Relaxed structures from a DFT study of these cases:
- HfCl4 adsorbed on a full inhibitor layer of methanesulfonic acid (bound by MeSO3H + NH2* → CH3SO3* + NH3; 3.4 per nm²) on amorphous Si3N4 with 4.3 NH2 and 4.3 NH per nm²
- the reaction [CH3O3S]* + HfCl4 → Cl* + [CH3O3S]HfCl3 at a full inhibitor layer of methanesulfonic acid (bound by MeSO3H + NH2* → CH3SO3* + NH3; 3.4 per nm²) on amorphous Si3N4 with 4.3 NH2 and 4.3 NH per nm²
- the reaction N-H* + HfCl4 → N-HfCl3* + HCl at a full inhibitor layer of methanesulfonic acid (bound by MeSO3H + NH2* → CH3SO3* + NH3; 3.4 per nm²) on amorphous Si3N4 with 4.3 NH2 and 4.3 NH per nm²
- HfCl4 adsorbed on a full inhibitor layer of methanesulfonic acid (bound by MeSO3H + NH2* → CH3SO3* + NH3; 3.4 per nm²), less one molecule per cell, on amorphous Si3N4 with 4.3 NH2 and 4.3 NH per nm²
- the reaction N-H* + HfCl4 → N-HfCl3* + HCl at a full inhibitor layer of methanesulfonic acid (bound by MeSO3H + NH2* → CH3SO3* + NH3; 3.4 per nm²), less one molecule per cell, on amorphous Si3N4 with 4.3 NH2 and 4.3 NH per nm²
- the reaction [CH3O3S]* + HfCl4 → Cl* + [CH3O3S]HfCl3 at a full inhibitor layer of methanesulfonic acid (bound by MeSO3H + NH2* → CH3SO3* + NH3; 3.4 per nm²), less one molecule per cell, on amorphous Si3N4 with 4.3 NH2 and 4.3 NH per nm²

They can include metastable forms and reference structures, such as a clean host or a free molecule. Learned potentials proposed many of the starting structures, and made any amorphous part.

A slab (C3ClH29N42O9S3Si31), relaxed in r2SCAN+rVV10 with the first 39 atoms held:
118
Lattice="10.7284 0 0 0.5929 10.8538 0 0 0 27.5" pbc="T T F"
H 2.188 4.547 6
H 5.754 2.33 6.18
H 10.494 4.261 6.169
H 3.997 7.335 6.398
H 6.981 8.052 6.417
H 3.483 2.948 6.589
H 6.258 10.457 6.727
H 5.228 4.859 6.786
Si 1.007 4.577 6.898
H 1.956 8.568 7.009
H 10.335 1.802 7.178
N 3.734 6.919 7.282
Si 5.192 1.868 7.478
N 3.711 2.662 7.536
N 8.811 6.255 7.483
H 2.967 10.382 7.474
N 5.474 0.144 7.553
H 8.732 0.884 7.605
H 11.187 8.916 7.608
N 0.959 6.191 7.706
Si 7.428 7.49 7.714
N 8.138 0.096 7.828
Si 4.791 5.75 7.882
Si 2.231 7.385 7.867
N 10.335 8.554 8.019
N 1.193 3.546 8.275
Si 10.277 6.88 8.401
N 3.258 10.443 8.433
Si 10.619 2.415 8.501
N 6.178 6.616 8.522
Si 6.697 0.455 8.707
N 6.376 2.136 8.839
Si 2.889 3.427 8.774
Si 9.291 9.658 8.783
Si 8.696 4.95 8.914
N 7.897 8.588 8.904
N 9.094 3.269 8.985
N 3.942 4.813 9.137
N 2.371 7.853 9.543
Si 2.263 0.8 9.611
N 0.543 1.145 9.559
Si 3.479 9.261 9.635
Si 7.493 3.035 9.829
N 9.803 5.955 9.792
N 7.272 4.742 9.887
N 3.073 2.274 10.007
N 4.978 8.642 10.026
Si 6.636 8.919 10.036
Si 6.417 6.198 10.211
N 7.107 10.532 10.343
N 9.647 10.533 10.305
Si 3.932 5.085 10.829
N 3.42 10.566 10.797
Si 10.53 0.265 10.893
Si 1.961 7.078 11.11
N 7.034 7.584 11.084
N 5.006 6.287 11.228
N 2.308 5.342 11.296
N 7.762 2.471 11.452
Si 10.035 5.764 11.465
Si 8.435 10.321 11.502
Si 3.66 2.452 11.628
N 4.656 3.793 11.644
Si 4.693 7.936 11.632
N 0.97 9.681 11.593
N 11.108 7.066 11.75
N 10.53 4.13 11.862
N 3.031 7.998 12.143
N 4.751 1.249 12.171
Si 4.373 10.698 12.241
N 10.488 1.369 12.263
Si 9.422 2.775 12.309
Si 1.455 4.242 12.347
N 8.96 8.851 12.33
Si 10.64 8.586 12.438
Si 6.45 1.715 12.459
N 8.729 6.033 12.537
Si 7.936 7.509 12.497
N 2.218 2.704 12.597
H 4.89 4.113 12.581
N 5.273 9.274 12.602
N 7.385 0.369 12.876
Si 2.128 9.362 12.854
Si 1.282 1.37 13.217
H 8.52 5.305 13.217
N 2.948 10.83 13.296
H 5.467 9.131 13.583
O 6.244 2.712 13.813
H 8.043 10.787 13.785
N 8.979 3.265 13.892
O 1.405 4.955 13.909
O 6.986 7.553 13.894
N 0.84 8.847 13.868
O 3.847 5.186 14.18
H 9.773 3.608 14.419
H 8.495 2.588 14.467
H 0.923 8.208 14.644
S 2.586 5.428 14.835
Cl 0.716 1.671 15.175
O 4.37 1.952 15.233
S 5.778 2.218 15.239
O 2.308 6.76 15.282
S 7.494 7.66 15.392
O 8.747 8.351 15.412
H 6.304 9.688 15.642
O 6.661 1.158 15.656
H 5.539 4.485 15.733
H 2.704 3.346 15.921
H 5.258 8.224 15.863
O 7.401 6.36 15.985
H 7.179 3.894 16.091
C 6.225 8.685 16.063
C 6.118 3.669 16.159
C 2.439 4.357 16.219
H 1.422 4.417 16.597
H 3.139 4.743 16.96
H 6.404 8.733 17.136
H 5.827 3.462 17.187

A slab (C3Cl4H31HfN43O9S3Si31), relaxed in r2SCAN+rVV10 with the first 39 atoms held:
125
Lattice="10.7284 0 0 0.5929 10.8538 0 0 0 27.5" pbc="T T F"
H 2.188 4.547 6
H 5.754 2.33 6.18
H 10.494 4.261 6.169
H 3.997 7.335 6.398
H 6.981 8.052 6.417
H 3.483 2.948 6.589
H 6.258 10.457 6.727
H 5.228 4.859 6.786
Si 1.007 4.577 6.898
H 1.956 8.568 7.009
H 10.335 1.802 7.178
N 3.734 6.919 7.282
Si 5.192 1.868 7.478
N 3.711 2.662 7.536
N 8.811 6.255 7.483
H 2.967 10.382 7.474
N 5.474 0.144 7.553
H 8.732 0.884 7.605
H 11.187 8.916 7.608
N 0.959 6.191 7.706
Si 7.428 7.49 7.714
N 8.138 0.096 7.828
Si 4.791 5.75 7.882
Si 2.231 7.385 7.867
N 10.335 8.554 8.019
N 1.193 3.546 8.275
Si 10.277 6.88 8.401
N 3.258 10.443 8.433
Si 10.619 2.415 8.501
N 6.178 6.616 8.522
Si 6.697 0.455 8.707
N 6.376 2.136 8.839
Si 2.889 3.427 8.774
Si 9.291 9.658 8.783
Si 8.696 4.95 8.914
N 7.897 8.588 8.904
N 9.094 3.269 8.985
N 3.942 4.813 9.137
N 2.371 7.853 9.543
Si 2.262 0.796 9.615
N 0.54 1.135 9.553
Si 3.486 9.262 9.637
Si 7.498 3.028 9.843
N 9.798 5.96 9.789
N 7.275 4.742 9.893
N 3.072 2.265 10.001
N 4.982 8.636 10.03
Si 6.639 8.92 10.037
Si 6.417 6.194 10.208
N 7.101 10.531 10.346
N 9.64 10.516 10.312
Si 3.931 5.091 10.831
N 3.427 10.565 10.81
Si 10.521 0.263 10.884
Si 1.961 7.071 11.1
N 7.059 7.576 11.074
N 5.013 6.29 11.236
N 2.302 5.341 11.292
N 7.796 2.472 11.46
Si 10.044 5.751 11.451
Si 8.422 10.345 11.515
Si 3.677 2.443 11.618
N 4.646 3.79 11.603
Si 4.684 7.935 11.638
N 0.965 9.688 11.604
N 11.105 7.064 11.736
N 10.529 4.113 11.809
N 3.025 7.996 12.13
N 4.751 1.261 12.235
N 10.494 1.36 12.251
Si 9.428 2.767 12.286
Si 1.445 4.223 12.32
Si 4.39 10.702 12.262
Si 10.652 8.579 12.431
N 8.967 8.861 12.373
H 5.049 4.025 12.509
Si 7.96 7.504 12.472
Si 6.464 1.784 12.57
N 2.227 2.697 12.585
N 8.76 6.035 12.559
N 5.272 9.259 12.611
Si 2.138 9.357 12.834
N 7.392 0.389 12.886
Si 1.276 1.371 13.18
H 8.496 5.274 13.182
N 2.935 10.827 13.311
H 5.505 9.148 13.591
N 6.199 2.883 13.835
H 8.05 10.796 13.788
N 9.04 3.254 13.888
O 1.295 4.884 13.887
O 7.036 7.582 13.918
N 0.881 8.779 13.869
H 6.895 3.526 14.178
O 3.652 5.537 14.187
H 9.802 3.703 14.38
H 8.631 2.562 14.505
H 5.453 2.718 14.492
H 1.056 8.034 14.537
O 0.863 1.788 14.746
S 2.405 5.395 14.885
H 9.637 7.013 15.129
O 7.25 5.602 15.35
S 7.316 7.023 15.332
O 9.545 0.532 15.362
H 2.914 3.202 15.528
O 1.832 6.53 15.554
H 9.017 8.649 15.564
Cl 5.975 10.684 15.592
C 8.933 7.576 15.742
S 10.689 1.203 15.91
H 1.834 10.1 15.913
C 2.545 4.084 16.046
O 6.359 7.718 16.19
H 1.573 3.888 16.495
C 1.038 0.025 16.645
O 10.484 2.305 16.802
H 3.26 4.427 16.794
H 9.08 7.343 16.796
H 1.948 0.53 16.964
Hf 5.672 9.35 17.53
H 1.107 10.468 17.506
Cl 3.751 8.062 17.754
Cl 4.333 0.31 18.802
Cl 7.531 8.813 18.834

A slab (C3Cl4H31HfN43O9S3Si31), relaxed in r2SCAN+rVV10 with the first 39 atoms held:
125
Lattice="10.7284 0 0 0.5929 10.8538 0 0 0 27.5" pbc="T T F"
H 2.188 4.547 6
H 5.754 2.33 6.18
H 10.494 4.261 6.169
H 3.997 7.335 6.398
H 6.981 8.052 6.417
H 3.483 2.948 6.589
H 6.258 10.457 6.727
H 5.228 4.859 6.786
Si 1.007 4.577 6.898
H 1.956 8.568 7.009
H 10.335 1.802 7.178
N 3.734 6.919 7.282
Si 5.192 1.868 7.478
N 3.711 2.662 7.536
N 8.811 6.255 7.483
H 2.967 10.382 7.474
N 5.474 0.144 7.553
H 8.732 0.884 7.605
H 11.187 8.916 7.608
N 0.959 6.191 7.706
Si 7.428 7.49 7.714
N 8.138 0.096 7.828
Si 4.791 5.75 7.882
Si 2.231 7.385 7.867
N 10.335 8.554 8.019
N 1.193 3.546 8.275
Si 10.277 6.88 8.401
N 3.258 10.443 8.433
Si 10.619 2.415 8.501
N 6.178 6.616 8.522
Si 6.697 0.455 8.707
N 6.376 2.136 8.839
Si 2.889 3.427 8.774
Si 9.291 9.658 8.783
Si 8.696 4.95 8.914
N 7.897 8.588 8.904
N 9.094 3.269 8.985
N 3.942 4.813 9.137
N 2.371 7.853 9.543
Si 2.281 0.806 9.619
N 0.559 1.151 9.556
Si 3.482 9.265 9.643
Si 7.486 3.031 9.847
N 9.794 5.966 9.776
N 7.272 4.742 9.892
N 3.087 2.285 10.027
N 4.978 8.642 10.027
Si 6.634 8.919 10.033
Si 6.416 6.199 10.213
N 7.103 10.532 10.333
N 9.654 10.546 10.282
Si 3.939 5.075 10.834
N 3.44 10.579 10.815
Si 10.531 0.272 10.87
Si 1.982 7.057 11.097
N 7.023 7.588 11.091
N 5.002 6.287 11.226
N 2.317 5.325 11.308
Si 10.048 5.757 11.429
N 7.761 2.478 11.48
Si 8.442 10.336 11.471
Si 4.705 7.941 11.64
N 0.976 9.698 11.588
Si 3.663 2.448 11.667
N 4.648 3.798 11.689
N 10.539 4.11 11.738
N 0.396 7.056 11.707
N 3.035 7.992 12.127
N 10.461 1.364 12.242
Si 9.427 2.797 12.249
N 4.748 1.269 12.281
Si 1.427 4.216 12.319
N 8.986 8.852 12.276
Si 4.379 10.703 12.282
Si 10.655 8.57 12.379
N 8.763 6.041 12.512
Si 7.971 7.516 12.477
Si 6.485 1.719 12.6
N 2.188 2.676 12.62
H 4.874 4.163 12.613
N 5.268 9.276 12.62
Si 2.136 9.34 12.83
N 7.446 0.355 12.862
H 8.477 5.292 13.14
Si 1.224 1.345 13.192
N 2.907 10.826 13.323
H 5.425 9.125 13.612
H 7.937 10.638 13.694
N 9.075 3.408 13.8
N 0.854 8.754 13.837
O 1.221 4.878 13.879
O 7.227 7.722 13.962
N 6.355 2.549 14.174
H 6.772 3.482 14.188
H 9.814 3.954 14.225
O 3.629 4.872 14.314
O 6.478 5.438 14.333
H 5.373 2.702 14.403
H 1.037 7.962 14.448
H 8.671 2.827 14.51
O 0.655 1.638 14.773
S 6.326 6.776 14.838
S 2.376 5.26 14.898
O 5.022 7.361 14.883
O 2.155 6.618 15.293
O 9.088 1.07 15.527
H 0.772 9.828 15.634
Cl 6.643 10.431 15.561
S 10.485 1.237 15.981
H 2.194 3.199 16
C 2.031 4.236 16.274
H 8.122 6.601 16.336
Hf 6.988 1.622 16.445
C 7.094 6.948 16.405
C 0.928 10.52 16.464
H 1.006 4.401 16.597
H 7.035 7.997 16.686
H 1.984 10.621 16.71
Cl 7.971 3.762 16.808
O 10.706 2.195 17.007
H 2.734 4.534 17.051
H 6.536 6.318 17.096
Cl 4.866 2.352 17.155
H 11.069 10.253 17.342
Cl 7.763 0.602 18.408

A slab (C3H31N43O9S3Si31), relaxed in r2SCAN+rVV10 with the first 39 atoms held:
120
Lattice="10.7284 0 0 0.5929 10.8538 0 0 0 25" pbc="T T F"
H 2.188 4.547 6
H 5.754 2.33 6.18
H 10.494 4.261 6.169
H 3.997 7.335 6.398
H 6.981 8.052 6.418
H 3.483 2.948 6.589
H 6.258 10.457 6.727
H 5.228 4.859 6.786
Si 1.007 4.577 6.898
H 1.956 8.568 7.009
H 10.335 1.802 7.179
N 3.734 6.919 7.282
Si 5.192 1.868 7.478
N 3.711 2.662 7.536
N 8.811 6.255 7.483
H 2.967 10.382 7.474
N 5.474 0.144 7.553
H 8.732 0.884 7.606
H 11.187 8.916 7.608
N 0.959 6.191 7.706
Si 7.428 7.49 7.714
N 8.138 0.096 7.828
Si 4.791 5.75 7.882
Si 2.231 7.385 7.867
N 10.335 8.554 8.019
N 1.193 3.546 8.275
Si 10.277 6.88 8.401
N 3.258 10.443 8.433
Si 10.619 2.415 8.501
N 6.178 6.616 8.522
Si 6.697 0.455 8.707
N 6.376 2.136 8.839
Si 2.889 3.427 8.774
Si 9.291 9.658 8.783
Si 8.696 4.95 8.914
N 7.897 8.588 8.904
N 9.094 3.269 8.985
N 3.942 4.813 9.137
N 2.371 7.853 9.543
Si 2.26 0.795 9.615
N 0.538 1.135 9.555
Si 3.485 9.261 9.637
Si 7.497 3.03 9.845
N 9.801 5.958 9.788
N 7.274 4.742 9.89
N 3.07 2.265 10.003
N 4.98 8.637 10.031
Si 6.638 8.92 10.037
Si 6.421 6.198 10.209
N 7.1 10.532 10.35
N 9.637 10.511 10.313
Si 3.934 5.091 10.828
N 3.424 10.565 10.81
Si 10.516 0.261 10.884
Si 1.964 7.069 11.099
N 7.052 7.582 11.077
N 5.014 6.288 11.233
N 2.306 5.338 11.288
N 7.794 2.479 11.465
Si 10.04 5.755 11.452
Si 8.418 10.326 11.52
Si 3.674 2.443 11.619
N 4.652 3.787 11.602
Si 4.694 7.934 11.64
N 0.961 9.69 11.613
N 11.11 7.06 11.735
N 10.533 4.118 11.817
N 3.029 7.992 12.131
N 4.744 1.261 12.241
N 10.485 1.362 12.25
Si 9.424 2.778 12.287
Si 1.448 4.23 12.321
Si 4.383 10.701 12.262
Si 10.649 8.57 12.431
N 8.969 8.85 12.37
H 5.026 4.056 12.508
N 8.753 6.031 12.548
Si 7.944 7.499 12.491
Si 6.461 1.778 12.571
N 2.224 2.699 12.59
N 5.261 9.266 12.618
Si 2.138 9.349 12.835
N 7.349 0.356 12.884
Si 1.269 1.37 13.171
H 8.499 5.281 13.189
N 2.929 10.829 13.314
H 5.542 9.128 13.581
H 7.647 0.057 13.801
N 6.221 2.815 13.89
N 9.034 3.272 13.88
O 1.333 4.913 13.888
O 6.998 7.577 13.881
N 0.881 8.765 13.872
O 3.739 5.386 14.121
H 6.811 3.589 14.156
H 5.344 2.809 14.384
H 9.786 3.719 14.387
H 8.552 2.636 14.503
H 1.06 8.005 14.52
O 0.85 1.783 14.743
S 2.501 5.364 14.847
O 7.156 5.517 15.202
H 9.502 6.981 15.168
O 9.508 0.556 15.335
S 7.151 6.946 15.322
H 2.856 3.151 15.522
O 2.049 6.554 15.51
H 8.837 8.56 15.712
C 8.767 7.477 15.802
H 1.741 10.044 15.847
S 10.668 1.192 15.889
C 2.562 4.066 16.031
O 6.17 7.591 16.134
H 1.584 3.946 16.494
C 1.581 10.82 16.592
O 10.493 2.269 16.817
H 3.312 4.367 16.762
H 8.899 7.166 16.838
H 1.921 0.436 16.895
H 1.053 10.421 17.457

A slab (C3Cl4H31HfN43O9S3Si31), relaxed in r2SCAN+rVV10 with the first 39 atoms held:
125
Lattice="10.7284 0 0 0.5929 10.8538 0 0 0 27.5" pbc="T T F"
H 2.188 4.547 6
H 5.754 2.33 6.18
H 10.494 4.261 6.169
H 3.997 7.335 6.398
H 6.981 8.052 6.417
H 3.483 2.948 6.589
H 6.258 10.457 6.727
H 5.228 4.859 6.786
Si 1.007 4.577 6.898
H 1.956 8.568 7.009
H 10.335 1.802 7.178
N 3.734 6.919 7.282
Si 5.192 1.868 7.478
N 3.711 2.662 7.536
N 8.811 6.255 7.483
H 2.967 10.382 7.474
N 5.474 0.144 7.553
H 8.732 0.884 7.605
H 11.187 8.916 7.608
N 0.959 6.191 7.706
Si 7.428 7.49 7.714
N 8.138 0.096 7.828
Si 4.791 5.75 7.882
Si 2.231 7.385 7.867
N 10.335 8.554 8.019
N 1.193 3.546 8.275
Si 10.277 6.88 8.401
N 3.258 10.443 8.433
Si 10.619 2.415 8.501
N 6.178 6.616 8.522
Si 6.697 0.455 8.707
N 6.376 2.136 8.839
Si 2.889 3.427 8.774
Si 9.291 9.658 8.783
Si 8.696 4.95 8.914
N 7.897 8.588 8.904
N 9.094 3.269 8.985
N 3.942 4.813 9.137
N 2.371 7.853 9.543
Si 2.261 0.795 9.615
N 0.54 1.138 9.556
Si 3.487 9.263 9.639
Si 7.502 3.022 9.844
N 9.798 5.96 9.787
N 7.276 4.739 9.897
N 3.071 2.263 9.997
N 4.985 8.64 10.039
Si 6.646 8.92 10.042
Si 6.421 6.194 10.214
N 7.097 10.533 10.343
N 9.636 10.532 10.313
Si 3.936 5.09 10.827
N 3.425 10.565 10.811
Si 10.521 0.264 10.886
Si 1.96 7.073 11.101
N 7.052 7.578 11.088
N 5.014 6.287 11.245
N 2.311 5.342 11.303
N 7.81 2.444 11.45
Si 10.039 5.755 11.448
Si 8.413 10.374 11.52
Si 3.671 2.435 11.615
N 4.64 3.782 11.59
Si 4.693 7.94 11.64
N 0.965 9.683 11.596
N 11.104 7.063 11.734
N 10.53 4.115 11.807
N 3.029 7.988 12.133
N 4.739 1.256 12.238
N 10.495 1.354 12.263
Si 9.426 2.757 12.282
Si 1.444 4.208 12.296
N 8.96 8.878 12.35
Si 4.382 10.698 12.27
Si 10.638 8.584 12.42
H 5.077 3.994 12.486
N 8.748 6.035 12.544
Si 7.964 7.516 12.49
Si 6.438 1.796 12.59
N 2.213 2.687 12.566
N 5.265 9.258 12.642
Si 2.132 9.345 12.831
N 7.368 0.402 12.91
Si 1.284 1.363 13.185
H 8.558 5.299 13.22
N 2.925 10.814 13.313
H 5.378 9.113 13.642
H 7.03 3.632 13.671
N 6.233 3 13.776
H 7.879 10.715 13.763
N 9.06 3.288 13.878
O 1.326 4.882 13.887
N 0.863 8.773 13.86
O 7.164 7.667 13.974
H 9.857 3.685 14.36
H 8.576 2.677 14.527
H 1.029 8.015 14.509
O 3.619 4.54 14.609
O 6.261 5.544 14.686
O 0.885 1.782 14.767
S 2.377 5.237 14.972
O 2.465 6.651 15.118
S 6.483 6.925 15.139
O 9.606 0.509 15.337
O 5.351 7.688 15.532
Hf 5.433 3.626 15.591
H 1.841 9.965 15.754
S 10.777 1.112 15.924
H 8.104 0.011 15.982
Cl 4.112 1.722 15.984
H 8.572 6.325 15.968
Cl 7.504 10.369 16.219
H 1.769 3.44 16.336
C 1.681 4.519 16.404
C 7.716 6.859 16.379
H 0.635 4.816 16.45
C 1.695 10.704 16.537
H 7.963 7.881 16.659
H 2.04 0.302 16.85
Cl 7.437 3.14 16.765
O 10.608 2.12 16.92
H 2.246 4.905 17.249
H 7.278 6.301 17.208
H 1.169 10.271 17.388
Cl 4.801 5.065 17.473

A slab (C3Cl3H30HfN43O9S3Si31), relaxed in r2SCAN+rVV10 with the first 39 atoms held:
123
Lattice="10.7284 0 0 0.5929 10.8538 0 0 0 27.5" pbc="T T F"
H 2.188 4.547 6
H 5.754 2.33 6.18
H 10.494 4.261 6.169
H 3.997 7.335 6.398
H 6.981 8.052 6.417
H 3.483 2.948 6.589
H 6.258 10.457 6.727
H 5.228 4.859 6.786
Si 1.007 4.577 6.898
H 1.956 8.568 7.009
H 10.335 1.802 7.178
N 3.734 6.919 7.282
Si 5.192 1.868 7.478
N 3.711 2.662 7.536
N 8.811 6.255 7.483
H 2.967 10.382 7.474
N 5.474 0.144 7.553
H 8.732 0.884 7.605
H 11.187 8.916 7.608
N 0.959 6.191 7.706
Si 7.428 7.49 7.714
N 8.138 0.096 7.828
Si 4.791 5.75 7.882
Si 2.231 7.385 7.867
N 10.335 8.554 8.019
N 1.193 3.546 8.275
Si 10.277 6.88 8.401
N 3.258 10.443 8.433
Si 10.619 2.415 8.501
N 6.178 6.616 8.522
Si 6.697 0.455 8.707
N 6.376 2.136 8.839
Si 2.889 3.427 8.774
Si 9.291 9.658 8.783
Si 8.696 4.95 8.914
N 7.897 8.588 8.904
N 9.094 3.269 8.985
N 3.942 4.813 9.137
N 2.371 7.853 9.543
Si 2.26 0.795 9.614
N 0.539 1.135 9.553
Si 3.488 9.263 9.637
Si 7.502 3.024 9.842
N 9.798 5.96 9.787
N 7.275 4.739 9.893
N 3.071 2.262 9.996
N 4.986 8.639 10.037
Si 6.647 8.92 10.044
Si 6.424 6.195 10.213
N 9.635 10.525 10.313
N 7.099 10.533 10.35
Si 3.937 5.089 10.827
N 3.428 10.565 10.808
Si 10.52 0.26 10.883
Si 1.959 7.069 11.099
N 7.06 7.577 11.085
N 5.017 6.287 11.247
N 2.311 5.338 11.302
N 7.806 2.453 11.448
Si 10.037 5.751 11.447
Si 8.415 10.365 11.525
Si 3.669 2.433 11.615
N 4.638 3.782 11.592
Si 4.685 7.94 11.637
N 0.966 9.681 11.597
N 11.104 7.058 11.733
N 10.529 4.113 11.805
N 3.027 7.982 12.133
N 4.742 1.256 12.234
N 10.489 1.351 12.254
Si 9.424 2.756 12.278
Si 1.444 4.201 12.294
Si 4.383 10.697 12.266
Si 10.644 8.578 12.421
N 8.967 8.875 12.356
H 5.079 3.992 12.487
N 8.743 6.031 12.541
Si 7.967 7.516 12.489
Si 6.437 1.797 12.589
N 2.209 2.679 12.565
N 5.263 9.255 12.635
Si 2.135 9.342 12.832
N 7.356 0.392 12.907
Si 1.274 1.356 13.189
H 8.57 5.307 13.235
N 2.929 10.811 13.309
H 5.334 9.098 13.637
H 7.044 3.627 13.675
N 6.242 3 13.779
H 8.117 10.839 13.815
N 9.06 3.28 13.877
O 1.328 4.867 13.886
N 0.87 8.764 13.859
O 7.187 7.679 13.989
H 9.861 3.672 14.358
H 8.59 2.657 14.526
H 1.038 8.007 14.508
O 3.625 4.537 14.62
O 6.323 5.545 14.734
O 0.854 1.758 14.758
S 2.363 5.201 14.991
S 6.412 6.96 15.108
O 2.42 6.611 15.182
O 9.537 0.47 15.287
O 5.197 7.666 15.331
Hf 5.441 3.614 15.596
H 1.805 9.96 15.783
S 10.683 1.083 15.889
Cl 4.182 1.661 15.976
H 8.424 6.573 16.224
H 1.755 3.346 16.271
C 1.673 4.421 16.392
H 0.629 4.718 16.46
C 7.5 7.092 16.474
C 1.617 10.708 16.548
H 7.671 8.15 16.667
Cl 7.424 3.125 16.786
H 1.942 0.337 16.875
O 10.502 2.111 16.866
H 2.247 4.766 17.249
H 6.998 6.605 17.311
H 1.084 10.274 17.393
Cl 4.776 5.06 17.476

A slab (C3Cl4H31HfN43O9S3Si31), relaxed in r2SCAN+rVV10 with the first 39 atoms held:
125
Lattice="10.7284 0 0 0.5929 10.8538 0 0 0 27.5" pbc="T T F"
H 2.188 4.547 6
H 5.754 2.33 6.18
H 10.494 4.261 6.169
H 3.997 7.335 6.398
H 6.981 8.052 6.417
H 3.483 2.948 6.589
H 6.258 10.457 6.727
H 5.228 4.859 6.786
Si 1.007 4.577 6.898
H 1.956 8.568 7.009
H 10.335 1.802 7.178
N 3.734 6.919 7.282
Si 5.192 1.868 7.478
N 3.711 2.662 7.536
N 8.811 6.255 7.483
H 2.967 10.382 7.474
N 5.474 0.144 7.553
H 8.732 0.884 7.605
H 11.187 8.916 7.608
N 0.959 6.191 7.706
Si 7.428 7.49 7.714
N 8.138 0.096 7.828
Si 4.791 5.75 7.882
Si 2.231 7.385 7.867
N 10.335 8.554 8.019
N 1.193 3.546 8.275
Si 10.277 6.88 8.401
N 3.258 10.443 8.433
Si 10.619 2.415 8.501
N 6.178 6.616 8.522
Si 6.697 0.455 8.707
N 6.376 2.136 8.839
Si 2.889 3.427 8.774
Si 9.291 9.658 8.783
Si 8.696 4.95 8.914
N 7.897 8.588 8.904
N 9.094 3.269 8.985
N 3.942 4.813 9.137
N 2.371 7.853 9.543
Si 2.277 0.802 9.612
N 0.564 1.161 9.552
Si 3.463 9.265 9.657
Si 7.498 3.024 9.841
N 9.788 5.982 9.779
N 7.27 4.745 9.889
N 3.093 2.267 9.993
Si 6.62 8.938 10.008
N 4.972 8.661 10.06
Si 6.397 6.188 10.224
N 9.657 10.601 10.247
N 7.098 10.538 10.317
Si 3.929 5.046 10.841
N 3.42 10.572 10.819
Si 10.537 0.285 10.863
Si 2.02 7.061 11.132
N 4.99 6.259 11.231
N 6.898 7.654 11.189
N 7.787 2.43 11.441
N 2.327 5.323 11.355
Si 10.07 5.745 11.422
Si 8.45 10.35 11.426
N 1.002 9.682 11.51
Si 3.652 2.408 11.626
N 4.633 3.757 11.656
N 10.539 4.103 11.742
Si 4.781 7.924 11.672
N 0.431 7.03 11.756
N 3.081 8.032 12.143
N 9.039 8.831 12.072
N 4.729 1.205 12.193
N 10.444 1.352 12.253
Si 9.409 2.794 12.254
Si 1.432 4.18 12.34
Si 10.679 8.584 12.326
Si 4.315 10.699 12.312
N 8.694 6.005 12.417
Si 8.039 7.538 12.436
Si 6.438 1.698 12.519
N 2.186 2.631 12.561
H 4.863 4.056 12.605
N 7.236 0.205 12.826
Si 2.109 9.366 12.824
N 5.204 9.241 12.868
H 6.177 9.582 12.855
Si 1.211 1.355 13.22
H 8.67 5.385 13.227
N 2.885 10.825 13.33
H 7.733 0.108 13.707
H 6.746 3.652 13.744
N 6.343 2.735 13.843
N 9.008 3.396 13.8
N 0.781 8.893 13.802
O 1.29 4.556 13.967
H 9.763 3.801 14.335
H 5.489 2.771 14.379
H 8.404 2.864 14.412
Cl 7.635 7.914 14.465
H 0.874 8.215 14.544
O 4.306 4.554 14.624
O 0.711 1.664 14.794
O 4.967 6.858 14.825
O 2.066 6.651 14.895
O 9.187 0.618 14.962
O 10.406 6.067 14.991
H 7.138 5.132 15.08
S 1.057 5.651 15.051
Cl 5.241 0.258 15.405
Hf 5.221 8.818 15.378
S 4.833 5.518 15.568
S 10.202 1.285 15.72
C 6.503 5.082 15.962
H 0.926 10.072 16.296
O 9.85 2.479 16.433
H 6.481 4.068 16.36
H 2.283 4.232 16.439
Cl 3.156 9.011 16.371
C 1.323 4.733 16.517
H 0.497 4.039 16.643
H 6.859 5.781 16.715
C 0.157 0.139 16.843
O 4.145 5.675 16.815
H 1.077 0.535 17.266
H 1.36 5.467 17.32
Cl 6.391 8.355 17.353
H 10.719 10.85 17.611
